Relaxed surfaces of BiAl4Sb4In (R3m)

Miller indices refer to the conventional cell with roughly a = 4.4 Å, c = 53.7 Å. A slab's termination, or an adsorbate's site, needn't be the most stable one. Unless it was free, the lattice is the bulk crystal's, which may come from another functional.

A (11-20) slab (20 Al, 5 Bi, 5 In and 20 Sb atoms), relaxed in r2SCAN+rVV10:
50
Lattice="7.6596 0 0 2.5532 18.1466 0 0 0 23.3045" pbc="T T F"
Bi 10.037 18.106 6.563
Sb 5.051 3.535 7.046
Sb 5.064 14.055 7.027
Sb 2.495 7.041 7.069
Sb 7.623 10.58 7.076
In 4.772 16.826 7.49
Al 7.378 2.445 7.727
Al 7.394 13.097 7.844
Al 4.811 6.033 7.854
Al 2.268 9.545 7.868
In 9.121 17.139 9.173
Bi 3.916 0.046 9.319
Al 3.947 2.791 9.375
Al 1.385 6.28 9.393
Al 6.522 9.867 9.419
Al 3.988 13.403 9.395
Sb 1.374 3.591 9.46
Sb 6.512 7.187 9.502
Sb 3.97 10.721 9.5
Sb 9.107 14.303 9.457
Al 7.737 2.732 11.652
Sb 5.172 3.582 11.652
Al 5.182 6.274 11.652
Sb 2.615 7.114 11.652
Al 2.646 9.808 11.652
Sb 7.769 10.737 11.652
Al 7.795 13.442 11.652
Sb 5.218 14.231 11.652
In 5.251 17.06 11.652
Bi 2.594 18.135 11.652
Sb 1.374 3.591 13.844
Sb 6.512 7.187 13.802
Sb 3.97 10.721 13.805
Sb 9.107 14.303 13.848
Al 3.947 2.791 13.93
Al 1.385 6.28 13.912
Al 6.522 9.867 13.886
Al 3.988 13.403 13.909
Bi 3.916 0.046 13.986
In 9.121 17.139 14.131
Al 2.268 9.545 15.436
Al 4.811 6.033 15.45
Al 7.394 13.097 15.46
Al 7.378 2.445 15.578
In 4.772 16.826 15.815
Sb 2.495 7.041 16.236
Sb 7.623 10.58 16.228
Sb 5.051 3.535 16.259
Sb 5.064 14.055 16.278
Bi 10.037 18.106 16.741

A (0001) slab (4 Al, 1 Bi, 1 In and 4 Sb atoms), relaxed in r2SCAN+rVV10 with the first 4 atoms held:
10
Lattice="4.4223 0 0 -2.2111 3.8298 0 0 0 29.8819" pbc="T T F"
Sb 0 2.553 11.613
Al 0 2.553 14.284
Sb 0 0 15.141
Al 0 0 17.815
Al 0 0 7.31
Sb 2.211 1.277 8.06
Al 2.211 1.277 10.781
Sb 2.211 1.277 18.647
In 2.211 1.277 21.483
Bi 0 2.553 22.96

A (0 1 -1 20) slab (20 Al, 5 Bi, 5 In and 20 Sb atoms), relaxed in r2SCAN+rVV10 with the first 10 atoms held:
50
Lattice="4.4223 0 0 0 31.3238 0 0 0 23.6315" pbc="T T F"
Al 2.211 10.933 11.717
Sb 0 12.464 11.667
In 2.211 17.215 11.741
Sb 0 0.056 11.839
Al 2.211 4.725 11.797
Sb 0 6.262 11.756
Sb 0 25.172 11.919
Al 2.211 29.843 11.88
Bi 0 18.938 11.962
Al 2.211 23.638 11.964
Bi 0 25.9 6.995
Sb 0 18.834 7.064
Sb 0 6.358 7.2
Sb 0 12.583 7.164
Sb 0 0.159 7.282
In 2.211 24.325 7.787
Al 2.211 11.329 7.942
Al 2.211 17.607 7.879
Al 2.211 5.118 7.996
Al 2.211 30.248 8.088
Al 0 13.988 9.445
In 0 20.368 9.449
Al 0 7.74 9.499
Sb 2.211 15.512 9.479
Al 0 1.538 9.585
Sb 2.211 9.273 9.581
Bi 2.211 22.171 9.645
Sb 2.211 3.076 9.665
Al 0 26.697 9.652
Sb 2.211 28.224 9.78
Sb 2.211 9.293 13.825
Al 0 1.604 14.049
Sb 2.211 3.145 13.971
Al 0 7.774 13.968
Sb 2.211 22.009 14.108
Al 0 26.735 14.124
Sb 2.211 28.267 14.058
In 0 13.801 14.215
Bi 2.211 15.621 14.161
Al 0 20.481 14.259
Al 2.211 5.235 15.579
Al 2.211 17.814 15.734
Al 2.211 24.122 15.694
Al 2.211 30.363 15.655
In 2.211 11.153 15.893
Sb 0 6.505 16.331
Sb 0 0.306 16.4
Sb 0 25.385 16.443
Sb 0 19.076 16.525
Bi 0 12.609 16.892

A (11-23) slab (20 Al, 5 Bi, 5 In and 20 Sb atoms), relaxed in r2SCAN+rVV10 with the first 20 atoms held:
50
Lattice="7.6596 0 0 -1.2766 18.2808 0 0 0 25.292" pbc="T T F"
Al 6.383 9.428 10.608
Sb 3.83 10.279 10.711
Al 3.83 12.933 11.035
Sb 1.277 13.773 11.137
In 1.277 16.565 11.477
Bi 6.383 17.735 11.62
Al 0 2.158 11.949
Sb 5.106 3.004 12.052
Al 5.106 5.659 12.376
Sb 2.553 6.509 12.479
Al 2.553 9.16 12.803
Sb 0 10.012 12.906
Al 0 12.666 13.23
Sb 5.106 13.506 13.332
In 5.106 16.298 13.672
Bi 2.553 17.467 13.815
Al 3.83 1.891 14.144
Sb 1.277 2.737 14.247
Al 1.277 5.391 14.571
Sb 6.383 6.242 14.674
Bi -0.246 18.096 7.289
Sb 5.121 3.247 7.527
Sb 2.483 6.826 7.9
Al 7.488 2.15 8.189
Sb -0.157 10.356 8.345
Al 4.808 5.675 8.562
Sb 4.931 13.924 8.764
Al 2.17 9.234 8.952
In 5.358 16.756 9.037
Bi 2.362 17.877 9.107
Al -0.425 12.786 9.358
Al 3.899 2.278 9.74
Sb 1.402 3.284 9.972
Al 1.334 5.936 10.154
Sb 6.438 6.764 10.339
Al 6.416 8.902 15.034
Sb 3.867 9.766 15.043
Al 3.83 12.399 15.456
Sb 1.29 13.331 15.474
Al 7.209 1.479 15.804
Al 4.649 4.907 16.138
In 1.529 16.116 16.171
Bi 6.408 17.117 16.334
Al 2.141 8.446 16.534
Sb 4.847 2.309 16.614
Sb 2.342 5.853 17.004
Al -0.425 11.982 16.957
In 4.156 15.515 17.302
Sb -0.164 9.39 17.443
Sb 4.891 12.821 17.875
